Relaxed point defects in Mg3NiO4 (Pm-3m)

Each is one defect in a periodic cell, named by the atoms that it adds and removes. Nearby atoms may have rearranged, and its site needn't be the most stable one. Unless it was free, the lattice is the bulk crystal's, which may come from another functional.

One O vacancy (Mg36Ni12O47), relaxed in r2SCANh:
95
Lattice="-4.1798 8.3596 -4.1798 4.1798 12.5394 -8.3596 -8.3596 0 -8.3596" pbc="T T T"
Mg -8.359 18.811 -18.812
O -8.359 14.629 -16.719
Mg -6.262 14.609 -16.718
Ni -8.358 16.718 -16.72
O -6.264 16.715 -16.72
O -4.182 18.812 -16.72
Mg -8.36 10.447 -14.627
O -6.27 10.449 -14.629
O -8.365 12.539 -14.623
Mg -6.264 12.536 -14.646
O -4.163 12.539 -14.632
Mg -2.09 12.54 -14.581
Mg -8.359 14.63 -14.634
O -6.264 14.626 -14.631
Mg -4.178 14.625 -14.634
Mg -6.268 16.716 -14.634
O -4.175 16.719 -14.631
Mg -2.088 16.729 -14.623
Mg -6.276 6.289 -12.54
Ni -12.414 8.359 -12.539
Ni -8.485 8.36 -12.54
O -6.239 8.361 -12.54
O -8.376 10.448 -12.54
Mg -6.275 10.433 -12.542
Mg -2.09 10.445 -12.533
O -4.175 10.455 -12.541
O -6.27 12.536 -12.543
Ni -4.181 12.538 -12.536
O -2.091 12.541 -12.528
Ni 0.001 12.54 -12.533
Mg -6.268 14.622 -12.549
O -4.18 14.629 -12.539
Mg -2.091 14.636 -12.53
O -0.003 14.627 -12.539
Ni -4.178 16.721 -12.543
O -2.09 16.723 -12.536
Ni -0.001 16.714 -12.537
Mg -6.271 4.19 -10.455
O -10.449 6.276 -10.457
Mg -8.361 6.275 -10.454
O -6.274 6.273 -10.451
O -8.377 8.36 -10.452
Mg -6.276 8.36 -10.468
Mg -8.361 10.444 -10.454
O -6.274 10.447 -10.451
Mg -4.181 10.446 -10.452
Mg -6.271 12.53 -10.456
O -0.002 12.54 -10.452
O 0.005 16.719 -10.455
O -8.36 4.18 -10.449
O -4.178 8.359 -10.447
O -2.09 10.449 -10.449
Mg 0.002 10.453 -10.447
O -4.184 12.54 -10.447
Mg -2.092 12.542 -10.444
Mg 2.097 12.539 -10.431
O -2.095 14.632 -10.447
Mg 0 14.629 -10.445
Mg 2.091 16.709 -10.444
O -8.342 2.088 -8.36
Mg -6.269 2.139 -8.36
Ni -8.359 4.184 -8.36
O -6.27 4.193 -8.359
Ni -4.179 4.184 -8.361
Mg -6.269 6.278 -8.36
O -4.176 6.271 -8.36
O -6.27 8.36 -8.36
Ni -4.18 8.359 -8.366
O -2.089 8.358 -8.371
Mg -6.27 10.441 -8.359
O -4.178 10.447 -8.359
O -0.005 10.444 -8.358
Mg -2.09 10.454 -8.366
Mg 2.096 10.466 -8.356
Ni -4.181 12.535 -8.359
O -2.096 12.543 -8.358
Ni -0.002 12.541 -8.358
O 2.058 12.537 -8.359
O -6.27 2.084 -6.276
O -4.18 4.18 -6.27
O -6.266 6.272 -6.268
Mg -4.178 6.275 -6.266
O -2.09 6.275 -6.263
Mg -0.002 6.274 -6.264
O -4.162 8.359 -6.267
Mg -2.09 8.359 -6.318
O -0.017 8.36 -6.267
Mg 2.084 8.362 -6.253
Mg -4.178 10.444 -6.266
O -2.091 10.443 -6.263
O -2.09 4.167 -4.18
Mg -2.091 6.221 -4.179
O -4.164 6.271 -4.179
O -0.018 6.272 -4.18
O -2.085 2.086 -2.089
